Relaxed structures from a DFT study of O at the coincidence interface of Rh(111) with N-terminated WC-type TaN(0001)

They can include metastable forms and reference structures, such as a clean host or a free molecule. Learned potentials proposed many of the starting structures, and made any amorphous part.

A periodic cell (N52ORh95Ta39), relaxed in r2SCAN with the first 42 atoms held:
187
Lattice="10.7495 0 0 -5.3747 9.3093 0 -5.3747 3.1031 22.7178" pbc="T T T"
Ta 5.364 3.093 19.242
Ta -2.479 3.802 19.221
Ta 3.282 5.258 19.212
Ta -4.564 5.951 19.209
Ta -1.654 6.655 19.212
Ta 1.223 7.398 19.221
Ta -6.622 8.13 19.209
Ta -3.706 8.823 19.209
Ta -0.821 9.541 19.242
Ta -8.687 10.27 19.242
Ta -5.771 10.991 19.212
Ta -2.888 11.704 19.221
Ta 0.41 4.532 19.253
N -2.947 5.473 20.343
N 2.905 6.968 20.343
N -4.964 7.635 20.312
N -4.101 10.463 20.343
N -0.821 3.292 20.441
N 2.099 4.085 20.441
N -5.826 4.811 20.35
N -0.047 6.218 20.441
N -2.087 8.3 20.35
N 0.832 9.041 20.45
N -6.979 9.793 20.35
N -1.27 11.221 20.45
N -9.081 11.952 20.45
Rh 0.444 7.637 22.11
Rh -7.671 12.317 22.11
Rh -2.291 12.259 22.11
Rh 1.814 5.198 22.228
Rh -6.22 5.251 22.236
Rh -3.533 5.37 22.234
Rh -0.868 5.414 22.228
Rh -7.641 7.527 22.234
Rh -2.272 7.739 22.236
Rh -9.038 9.901 22.182
Rh -6.401 9.914 22.236
Rh -3.719 10.006 22.234
Rh -0.965 10.03 22.182
Rh -10.265 12.283 22.182
Rh -5.089 12.293 22.228
Rh -4.964 7.635 22.28
Rh 8.507 1.447 1.686
Rh 0.462 1.464 1.691
Rh 3.138 1.484 1.677
Rh 5.8 1.46 1.69
Rh -0.908 3.774 1.705
Rh 1.779 3.805 1.703
Rh 4.463 3.814 1.681
Rh 7.145 3.763 1.675
Rh -2.28 6.089 1.692
Rh 0.408 6.109 1.702
Rh 3.1 6.146 1.687
Rh 5.788 6.111 1.66
Rh -3.586 8.445 1.661
Rh -0.938 8.434 1.687
Rh 1.749 8.451 1.669
Rh 4.458 8.465 1.657
Rh -0.906 0.709 3.865
Rh 1.788 0.719 3.867
Rh 4.475 0.712 3.873
Rh 7.155 0.706 3.86
Rh -2.256 3.034 3.877
Rh 0.437 3.037 3.886
Rh 3.132 3.046 3.885
Rh 5.816 3.035 3.865
Rh -3.597 5.366 3.871
Rh -0.911 5.367 3.887
Rh 1.787 5.372 3.883
Rh 4.479 5.366 3.861
Rh -4.932 7.697 3.859
Rh -2.248 7.701 3.866
Rh 0.443 7.694 3.869
Rh 3.133 7.697 3.866
Rh -3.584 6.937 6.043
Rh 4.478 6.94 6.045
Rh -0.899 2.291 6.074
Rh 1.792 2.289 6.068
Rh 4.472 2.278 6.081
Rh 7.156 2.284 6.076
Rh -2.242 4.604 6.075
Rh 0.45 4.616 6.077
Rh 3.131 4.609 6.065
Rh 5.812 4.599 6.061
Rh -0.886 6.936 6.062
Rh 1.799 6.946 6.074
Rh -4.929 9.275 6.071
Rh -2.239 9.267 6.062
Rh 0.445 9.27 6.068
Rh 3.132 9.277 6.065
Rh -2.201 6.224 8.235
Rh 5.857 6.152 8.208
Rh -3.558 8.526 8.221
Rh 1.806 8.534 8.25
Rh 4.456 8.485 8.193
Rh 3.116 1.537 8.277
Rh 5.821 1.528 8.257
Rh 0.432 1.565 8.251
Rh 8.492 1.557 8.263
Rh 4.478 3.81 8.274
Rh -0.905 3.908 8.277
Rh 1.789 3.889 8.311
Rh 7.178 3.866 8.272
Rh 0.527 6.226 8.28
Rh 3.183 6.155 8.265
Rh -0.869 8.537 8.266
O 4.036 8.292 10.105
Rh 4.657 5.311 10.393
Rh -3.473 5.481 10.41
Rh -0.755 5.6 10.428
Rh -4.857 7.681 10.387
Rh -2.215 7.819 10.406
Rh -3.665 10.103 10.404
Rh 5.889 3.068 10.481
Rh 0.371 3.205 10.454
Rh 0.563 7.864 10.464
Rh -0.948 10.149 10.507
Rh 1.79 10.109 10.451
Rh -6.323 10.17 10.485
Rh 2.988 3.143 10.558
Rh -2.204 3.203 10.553
Rh 2.136 5.778 10.627
N 4.117 1.863 12.236
N 7.015 2.584 12.195
N -0.854 3.252 12.224
N 2.064 3.973 12.236
N 0.803 8.995 12.19
N 4.916 4.778 12.305
N -2.973 5.453 12.324
N -0.094 6.103 12.268
N 2.845 6.843 12.256
N -5.006 7.588 12.342
N -2.134 8.26 12.324
N -7.03 9.716 12.293
N -4.107 10.412 12.319
Ta 2.477 2.334 13.44
Ta 5.359 3.058 13.419
Ta -2.508 3.756 13.433
Ta 0.39 4.459 13.425
Ta 3.25 5.203 13.434
Ta -1.676 6.607 13.445
Ta 1.197 7.333 13.403
Ta -6.684 8.064 13.43
Ta -0.84 9.492 13.413
Ta 2.036 10.216 13.411
Ta -5.81 10.927 13.431
Ta -4.594 5.915 13.457
Ta -3.75 8.781 13.459
N -3.742 2.584 14.906
N -0.844 3.293 14.915
N 2.042 4.019 14.926
N 4.934 4.734 14.932
N -2.914 5.436 14.936
N -0.026 6.155 14.924
N 2.845 6.884 14.922
N -4.992 7.603 14.938
N -2.076 8.32 14.933
N 0.798 9.034 14.901
N -7.062 9.755 14.923
N -4.144 10.469 14.935
N -1.245 11.187 14.914
Ta 2.47 2.36 16.331
Ta 5.36 3.073 16.33
Ta -2.496 3.784 16.33
Ta 0.396 4.503 16.334
Ta 3.283 5.224 16.327
Ta -4.568 5.934 16.33
Ta -1.669 6.648 16.33
Ta 1.215 7.371 16.322
Ta -6.641 8.09 16.321
Ta -3.733 8.803 16.33
Ta -0.84 9.52 16.328
Ta 2.047 10.235 16.326
Ta -5.802 10.951 16.327
N -0.83 3.32 17.742
N 2.052 4.047 17.744
N 4.942 4.747 17.73
N -2.909 5.45 17.724
N -0.016 6.178 17.742
N 2.864 6.915 17.72
N -4.977 7.618 17.715
N -2.068 8.333 17.73
N -7.045 9.774 17.727
N -4.128 10.49 17.723
N -3.731 2.599 17.752
N 0.809 9.054 17.75
N -1.244 11.204 17.753

A periodic cell (N52ORh96Ta39), relaxed in r2SCAN with the first 42 atoms held:
188
Lattice="10.7495 0 0 -5.3747 9.3093 0 -5.3747 3.1031 22.7178" pbc="T T T"
Ta 5.364 3.093 19.242
Ta -2.479 3.802 19.221
Ta 3.282 5.258 19.212
Ta -4.564 5.951 19.209
Ta -1.654 6.655 19.212
Ta 1.223 7.398 19.221
Ta -6.622 8.13 19.209
Ta -3.706 8.823 19.209
Ta -0.821 9.541 19.242
Ta -8.687 10.27 19.242
Ta -5.771 10.991 19.212
Ta -2.888 11.704 19.221
Ta 0.41 4.532 19.253
N -2.947 5.473 20.343
N 2.905 6.968 20.343
N -4.964 7.635 20.312
N -4.101 10.463 20.343
N -0.821 3.292 20.441
N 2.099 4.085 20.441
N -5.826 4.811 20.35
N -0.047 6.218 20.441
N -2.087 8.3 20.35
N 0.832 9.041 20.45
N -6.979 9.793 20.35
N -1.27 11.221 20.45
N -9.081 11.952 20.45
Rh 0.444 7.637 22.11
Rh -7.671 12.317 22.11
Rh -2.291 12.259 22.11
Rh 1.814 5.198 22.228
Rh -6.22 5.251 22.236
Rh -3.533 5.37 22.234
Rh -0.868 5.414 22.228
Rh -7.641 7.527 22.234
Rh -2.272 7.739 22.236
Rh -9.038 9.901 22.182
Rh -6.401 9.914 22.236
Rh -3.719 10.006 22.234
Rh -0.965 10.03 22.182
Rh -10.265 12.283 22.182
Rh -5.089 12.293 22.228
Rh -4.964 7.635 22.28
Rh 5.762 6.071 1.649
Rh -3.61 8.402 1.647
Rh 4.433 8.428 1.647
Rh 0.433 1.428 1.677
Rh 3.113 1.444 1.666
Rh 5.78 1.428 1.684
Rh 8.488 1.413 1.672
Rh -0.928 3.735 1.693
Rh 7.124 3.73 1.668
Rh 1.753 3.773 1.698
Rh 4.436 3.78 1.679
Rh -2.304 6.053 1.682
Rh 0.385 6.078 1.696
Rh 3.074 6.113 1.684
Rh -0.962 8.398 1.674
Rh 1.725 8.42 1.667
Rh -0.947 0.647 3.849
Rh 1.739 0.65 3.839
Rh 4.432 0.661 3.846
Rh 7.12 0.653 3.844
Rh -4.975 7.635 3.841
Rh -2.294 7.639 3.842
Rh -2.294 2.976 3.866
Rh 0.401 2.974 3.876
Rh 3.096 2.977 3.865
Rh 5.778 2.979 3.855
Rh -3.639 5.309 3.859
Rh -0.952 5.302 3.859
Rh 1.751 5.312 3.874
Rh 4.441 5.306 3.856
Rh 0.402 7.64 3.856
Rh 3.095 7.637 3.858
Rh 1.747 2.202 6.05
Rh 0.397 4.526 6.042
Rh 3.084 4.528 6.046
Rh -0.947 6.844 6.015
Rh -3.639 6.852 6.04
Rh 4.424 6.865 6.035
Rh -4.974 9.195 6.028
Rh -2.299 9.191 6.016
Rh 0.421 9.204 6.028
Rh 3.089 9.203 6.045
Rh -0.951 2.207 6.052
Rh 4.429 2.195 6.08
Rh 7.115 2.206 6.067
Rh -2.297 4.52 6.05
Rh 5.762 4.522 6.058
Rh 1.738 6.87 6.058
Rh -0.931 8.411 8.05
Rh 0.347 1.418 8.225
Rh 1.723 3.715 8.225
Rh -0.986 3.78 8.237
Rh -2.29 6.102 8.218
Rh 0.434 6.081 8.222
Rh 3.116 6.056 8.218
Rh 5.773 6.077 8.221
Rh -3.653 8.418 8.213
Rh 4.422 8.402 8.22
Rh 3.062 1.427 8.273
Rh 5.772 1.434 8.259
Rh 8.419 1.432 8.269
Rh 4.426 3.718 8.263
Rh 7.108 3.769 8.256
Rh 1.766 8.4 8.276
O -0.834 8.424 9.999
Rh 0.259 2.992 10.4
Rh 1.81 5.197 10.356
Rh 4.481 5.229 10.414
Rh -3.608 5.345 10.425
Rh -0.894 5.409 10.387
Rh 3.192 7.531 10.443
Rh -5.005 7.647 10.377
Rh -6.419 9.929 10.409
Rh -3.752 9.986 10.416
Rh 2.909 2.968 10.527
Rh 5.85 3.023 10.485
Rh -2.302 3.073 10.539
Rh -2.501 7.627 10.522
Rh 1.691 9.921 10.521
Rh 0.723 7.448 10.606
Rh -0.996 10.236 10.596
N 7.042 2.635 12.21
N -0.815 3.276 12.22
N 2.113 4.08 12.218
N -0.051 6.213 12.237
N 0.857 9.077 12.241
N 4.119 1.93 12.27
N 4.93 4.823 12.304
N -2.958 5.478 12.314
N 2.927 6.962 12.327
N -2.105 8.306 12.345
N -6.966 9.781 12.31
N -4.093 10.453 12.325
N -4.962 7.637 12.353
Ta 2.487 2.398 13.448
Ta 5.381 3.105 13.432
Ta -2.466 3.805 13.432
Ta 0.415 4.53 13.403
Ta 3.279 5.255 13.45
Ta 1.227 7.4 13.446
Ta -0.808 9.538 13.444
Ta 2.079 10.274 13.432
Ta -5.762 10.994 13.446
Ta -4.561 5.948 13.458
Ta -1.644 6.654 13.454
Ta -6.621 8.135 13.461
Ta -3.704 8.824 13.473
N -3.716 2.618 14.913
N -0.816 3.34 14.918
N 2.062 4.064 14.921
N 4.958 4.762 14.933
N -2.893 5.466 14.938
N -0.004 6.196 14.924
N 2.877 6.93 14.94
N -4.962 7.636 14.95
N -2.052 8.35 14.947
N 0.825 9.071 14.921
N -7.032 9.794 14.937
N -4.115 10.509 14.944
N -1.229 11.222 14.922
Ta 2.486 2.389 16.335
Ta 5.376 3.098 16.336
Ta -2.478 3.81 16.331
Ta 0.414 4.532 16.331
Ta 3.3 5.251 16.332
Ta -4.55 5.958 16.333
Ta -1.653 6.672 16.335
Ta 1.234 7.398 16.336
Ta -6.62 8.118 16.334
Ta -3.713 8.829 16.338
Ta -0.823 9.547 16.34
Ta 2.066 10.263 16.336
Ta -5.782 10.982 16.332
N -0.818 3.338 17.743
N 2.061 4.064 17.744
N 4.953 4.764 17.732
N -2.898 5.465 17.725
N -0.006 6.193 17.744
N 2.877 6.931 17.726
N -4.962 7.635 17.719
N -2.057 8.348 17.735
N -7.031 9.794 17.732
N -4.116 10.508 17.726
N -3.721 2.616 17.755
N 0.82 9.07 17.756
N -1.235 11.221 17.756

A periodic cell (N52ORh95Ta39), relaxed in r2SCAN with the first 42 atoms held:
187
Lattice="10.7495 0 0 -5.3747 9.3093 0 -5.3747 3.1031 22.7178" pbc="T T T"
Ta 5.364 3.093 19.242
Ta -2.479 3.802 19.221
Ta 3.282 5.258 19.212
Ta -4.564 5.951 19.209
Ta -1.654 6.655 19.212
Ta 1.223 7.398 19.221
Ta -6.622 8.13 19.209
Ta -3.706 8.823 19.209
Ta -0.821 9.541 19.242
Ta -8.687 10.27 19.242
Ta -5.771 10.991 19.212
Ta -2.888 11.704 19.221
Ta 0.41 4.532 19.253
N -2.947 5.473 20.343
N 2.905 6.968 20.343
N -4.964 7.635 20.312
N -4.101 10.463 20.343
N -0.821 3.292 20.441
N 2.099 4.085 20.441
N -5.826 4.811 20.35
N -0.047 6.218 20.441
N -2.087 8.3 20.35
N 0.832 9.041 20.45
N -6.979 9.793 20.35
N -1.27 11.221 20.45
N -9.081 11.952 20.45
Rh 0.444 7.637 22.11
Rh -7.671 12.317 22.11
Rh -2.291 12.259 22.11
Rh 1.814 5.198 22.228
Rh -6.22 5.251 22.236
Rh -3.533 5.37 22.234
Rh -0.868 5.414 22.228
Rh -7.641 7.527 22.234
Rh -2.272 7.739 22.236
Rh -9.038 9.901 22.182
Rh -6.401 9.914 22.236
Rh -3.719 10.006 22.234
Rh -0.965 10.03 22.182
Rh -10.265 12.283 22.182
Rh -5.089 12.293 22.228
Rh -4.964 7.635 22.28
Rh 0.445 1.425 1.685
Rh 3.12 1.445 1.672
Rh 5.785 1.427 1.691
Rh 8.492 1.413 1.684
Rh -0.917 3.738 1.71
Rh 7.126 3.724 1.675
Rh 1.76 3.775 1.701
Rh 4.443 3.78 1.682
Rh -2.296 6.057 1.697
Rh 0.394 6.078 1.703
Rh 3.081 6.113 1.691
Rh 5.769 6.072 1.655
Rh -3.602 8.403 1.651
Rh -0.951 8.399 1.682
Rh 1.731 8.421 1.675
Rh 4.439 8.427 1.656
Rh -0.939 0.646 3.858
Rh 1.762 0.647 3.859
Rh 7.122 0.649 3.868
Rh 4.444 0.657 3.864
Rh -2.287 2.974 3.876
Rh 0.412 2.975 3.877
Rh 3.108 2.975 3.874
Rh 5.786 2.976 3.868
Rh -3.627 5.305 3.87
Rh -0.937 5.308 3.882
Rh 1.762 5.312 3.887
Rh 4.449 5.304 3.866
Rh -4.962 7.631 3.851
Rh -2.277 7.634 3.854
Rh 0.413 7.641 3.878
Rh 3.103 7.638 3.874
Rh 1.766 2.212 6.044
Rh -4.951 9.194 6.026
Rh -2.255 9.182 6.037
Rh -0.945 2.21 6.05
Rh 4.42 2.183 6.108
Rh 7.111 2.201 6.089
Rh -2.293 4.516 6.068
Rh 0.405 4.528 6.059
Rh 3.1 4.512 6.074
Rh 5.77 4.512 6.067
Rh -3.624 6.847 6.051
Rh -0.934 6.854 6.061
Rh 1.752 6.868 6.071
Rh 4.438 6.864 6.053
Rh 0.403 9.197 6.098
Rh 3.098 9.2 6.074
Rh 0.335 1.488 8.2
Rh 3.135 6.047 8.248
Rh -2.257 6.102 8.24
Rh 5.794 6.067 8.227
Rh -3.587 8.341 8.185
Rh 4.431 8.402 8.239
Rh 5.722 1.417 8.268
Rh 8.435 1.444 8.28
Rh 1.749 3.75 8.252
Rh 4.4 3.671 8.284
Rh -0.972 3.783 8.252
Rh 7.105 3.759 8.275
Rh 0.459 6.096 8.255
Rh -0.88 8.41 8.276
Rh 1.777 8.415 8.283
O -3.194 10.204 8.579
Rh 0.306 3.011 10.4
Rh 1.848 5.203 10.423
Rh 4.526 5.261 10.409
Rh -3.553 5.392 10.426
Rh -0.852 5.422 10.408
Rh -4.951 7.64 10.383
Rh 3.156 7.556 10.432
Rh -2.225 7.706 10.421
Rh -6.371 9.943 10.432
Rh 5.828 2.972 10.46
Rh 1.744 9.929 10.485
Rh -3.648 10.028 10.498
Rh -0.947 10 10.453
Rh 3.096 2.945 10.579
Rh -2.284 3.079 10.56
Rh 0.521 7.614 10.568
N 4.107 1.922 12.192
N 7.041 2.629 12.194
N -0.83 3.276 12.224
N 2.105 4.087 12.225
N -0.055 6.228 12.221
N 0.842 9.043 12.204
N 4.931 4.822 12.302
N -2.95 5.484 12.313
N 2.911 6.964 12.314
N -4.966 7.635 12.345
N -2.092 8.309 12.3
N -6.971 9.775 12.303
N -4.115 10.461 12.345
Ta 2.487 2.402 13.444
Ta 5.365 3.098 13.409
Ta -2.481 3.801 13.432
Ta 0.405 4.529 13.394
Ta 3.281 5.259 13.447
Ta -1.654 6.655 13.444
Ta 1.22 7.396 13.434
Ta -3.702 8.827 13.441
Ta -0.818 9.546 13.405
Ta 2.065 10.271 13.413
Ta -4.567 5.949 13.451
Ta -6.625 8.129 13.453
Ta -5.777 10.995 13.455
N -3.725 2.615 14.903
N -0.823 3.34 14.918
N 2.058 4.063 14.917
N 4.952 4.763 14.928
N -2.899 5.466 14.932
N -0.01 6.194 14.914
N 2.871 6.931 14.935
N -4.964 7.637 14.941
N -2.06 8.354 14.924
N 0.814 9.073 14.903
N -7.039 9.794 14.93
N -4.12 10.513 14.942
N -1.235 11.221 14.902
Ta 2.483 2.389 16.331
Ta 5.371 3.098 16.327
Ta -2.484 3.81 16.328
Ta 0.409 4.533 16.328
Ta 3.296 5.252 16.329
Ta -4.554 5.958 16.328
Ta -1.657 6.673 16.327
Ta 1.23 7.399 16.328
Ta -6.624 8.119 16.33
Ta -3.717 8.831 16.329
Ta -0.828 9.547 16.326
Ta 2.06 10.263 16.328
Ta -5.786 10.982 16.332
N -0.82 3.339 17.742
N 2.059 4.064 17.742
N 4.951 4.763 17.729
N -2.9 5.467 17.723
N -0.009 6.194 17.741
N 2.874 6.932 17.723
N -4.964 7.635 17.716
N -2.06 8.349 17.728
N -7.036 9.793 17.73
N -4.118 10.507 17.724
N -3.725 2.615 17.751
N 0.816 9.071 17.751
N -1.236 11.219 17.751

A periodic cell (N52ORh95Ta39), relaxed in r2SCAN with the first 42 atoms held:
187
Lattice="10.7495 0 0 -5.3747 9.3093 0 -5.3747 3.1031 22.7178" pbc="T T T"
Ta 5.364 3.093 19.242
Ta -2.479 3.802 19.221
Ta 3.282 5.258 19.212
Ta -4.564 5.951 19.209
Ta -1.654 6.655 19.212
Ta 1.223 7.398 19.221
Ta -6.622 8.13 19.209
Ta -3.706 8.823 19.209
Ta -0.821 9.541 19.242
Ta -8.687 10.27 19.242
Ta -5.771 10.991 19.212
Ta -2.888 11.704 19.221
Ta 0.41 4.532 19.253
N -2.947 5.473 20.343
N 2.905 6.968 20.343
N -4.964 7.635 20.312
N -4.101 10.463 20.343
N -0.821 3.292 20.441
N 2.099 4.085 20.441
N -5.826 4.811 20.35
N -0.047 6.218 20.441
N -2.087 8.3 20.35
N 0.832 9.041 20.45
N -6.979 9.793 20.35
N -1.27 11.221 20.45
N -9.081 11.952 20.45
Rh 0.444 7.637 22.11
Rh -7.671 12.317 22.11
Rh -2.291 12.259 22.11
Rh 1.814 5.198 22.228
Rh -6.22 5.251 22.236
Rh -3.533 5.37 22.234
Rh -0.868 5.414 22.228
Rh -7.641 7.527 22.234
Rh -2.272 7.739 22.236
Rh -9.038 9.901 22.182
Rh -6.401 9.914 22.236
Rh -3.719 10.006 22.234
Rh -0.965 10.03 22.182
Rh -10.265 12.283 22.182
Rh -5.089 12.293 22.228
Rh -4.964 7.635 22.28
Rh 0.446 1.417 1.689
Rh 3.12 1.432 1.675
Rh 5.787 1.415 1.696
Rh 8.492 1.405 1.685
Rh -0.919 3.733 1.703
Rh 7.132 3.72 1.678
Rh 1.761 3.764 1.704
Rh 4.445 3.77 1.688
Rh -2.294 6.045 1.689
Rh 0.395 6.071 1.703
Rh 3.084 6.104 1.69
Rh 5.772 6.062 1.654
Rh -3.602 8.393 1.654
Rh -0.953 8.392 1.685
Rh 1.733 8.412 1.674
Rh 4.443 8.419 1.655
Rh -0.932 0.631 3.861
Rh 1.756 0.631 3.869
Rh 4.439 0.641 3.878
Rh 7.135 0.634 3.878
Rh -2.28 2.96 3.875
Rh 0.416 2.958 3.883
Rh 3.108 2.962 3.875
Rh 5.791 2.955 3.861
Rh -3.624 5.289 3.87
Rh -0.936 5.293 3.879
Rh 1.763 5.298 3.882
Rh 4.452 5.289 3.864
Rh -4.96 7.617 3.854
Rh -2.276 7.626 3.86
Rh 0.416 7.629 3.873
Rh 3.108 7.624 3.867
Rh -3.613 6.83 6.043
Rh -0.922 6.846 6.048
Rh -0.926 2.184 6.063
Rh 1.764 2.18 6.069
Rh 4.447 2.187 6.09
Rh 7.128 2.191 6.09
Rh -2.275 4.504 6.068
Rh 0.415 4.51 6.059
Rh 3.098 4.512 6.066
Rh 5.779 4.517 6.085
Rh 4.44 6.845 6.05
Rh 1.753 6.854 6.061
Rh -4.951 9.16 6.058
Rh -2.265 9.166 6.067
Rh 0.419 9.177 6.084
Rh 3.104 9.179 6.067
Rh 1.749 3.68 8.247
Rh -0.954 3.752 8.25
Rh 3.105 6.047 8.232
Rh -2.229 6.107 8.219
Rh 0.459 6.071 8.241
Rh 5.791 6.12 8.214
Rh -3.604 8.393 8.246
Rh 4.436 8.4 8.25
Rh 0.38 1.372 8.257
Rh 3.08 1.381 8.288
Rh 5.789 1.407 8.266
Rh 8.454 1.419 8.285
Rh 4.444 3.694 8.267
Rh 7.13 3.742 8.267
Rh -0.896 8.41 8.266
Rh 1.774 8.388 8.274
O -4.994 6.602 10.143
Rh 0.293 2.916 10.409
Rh 1.81 5.129 10.406
Rh -3.481 5.364 10.418
Rh -0.847 5.363 10.389
Rh 3.112 7.517 10.423
Rh -2.196 7.671 10.418
Rh -6.375 9.897 10.42
Rh -3.736 9.87 10.441
Rh 3.038 2.872 10.532
Rh 5.838 2.945 10.47
Rh -2.288 3.058 10.549
Rh 4.409 5.183 10.453
Rh 0.507 7.552 10.546
Rh 1.739 9.887 10.49
Rh -0.956 9.962 10.478
N 4.109 1.925 12.191
N 7.03 2.65 12.2
N -0.838 3.294 12.216
N 2.098 4.121 12.235
N -0.066 6.239 12.216
N 0.824 9.066 12.2
N 4.941 4.825 12.327
N -2.982 5.481 12.331
N 2.897 7 12.317
N -2.096 8.333 12.284
N -6.997 9.787 12.29
N -4.1 10.468 12.298
N -4.971 7.632 12.398
Ta 2.482 2.419 13.424
Ta 5.357 3.105 13.413
Ta -2.477 3.81 13.427
Ta 0.402 4.542 13.4
Ta 3.287 5.277 13.446
Ta -1.67 6.673 13.438
Ta 1.208 7.406 13.428
Ta -6.601 8.137 13.44
Ta -3.725 8.823 13.432
Ta -0.826 9.556 13.409
Ta 2.058 10.281 13.409
Ta -5.769 10.994 13.432
Ta -4.572 5.999 13.476
N -3.727 2.625 14.898
N -0.822 3.346 14.91
N 2.056 4.072 14.914
N 4.944 4.771 14.938
N -2.897 5.482 14.939
N -0.013 6.204 14.91
N 2.872 6.936 14.934
N -2.064 8.36 14.922
N 0.815 9.079 14.897
N -7.036 9.803 14.923
N -4.125 10.518 14.927
N -1.244 11.229 14.897
N -4.968 7.648 14.989
Ta 2.479 2.394 16.325
Ta 5.368 3.103 16.328
Ta -2.484 3.817 16.326
Ta 0.407 4.538 16.327
Ta 3.294 5.257 16.33
Ta -4.556 5.964 16.34
Ta -1.658 6.68 16.327
Ta 1.229 7.405 16.326
Ta -6.626 8.126 16.334
Ta -3.719 8.838 16.332
Ta -0.83 9.553 16.325
Ta 2.059 10.269 16.325
Ta -5.788 10.988 16.325
N -0.822 3.341 17.74
N 2.057 4.067 17.741
N 4.949 4.765 17.732
N -2.899 5.469 17.725
N -0.01 6.198 17.741
N 2.871 6.936 17.724
N -4.966 7.641 17.722
N -2.06 8.354 17.728
N 0.816 9.075 17.75
N -7.037 9.799 17.729
N -4.119 10.513 17.722
N -3.725 2.618 17.75
N -1.239 11.223 17.75
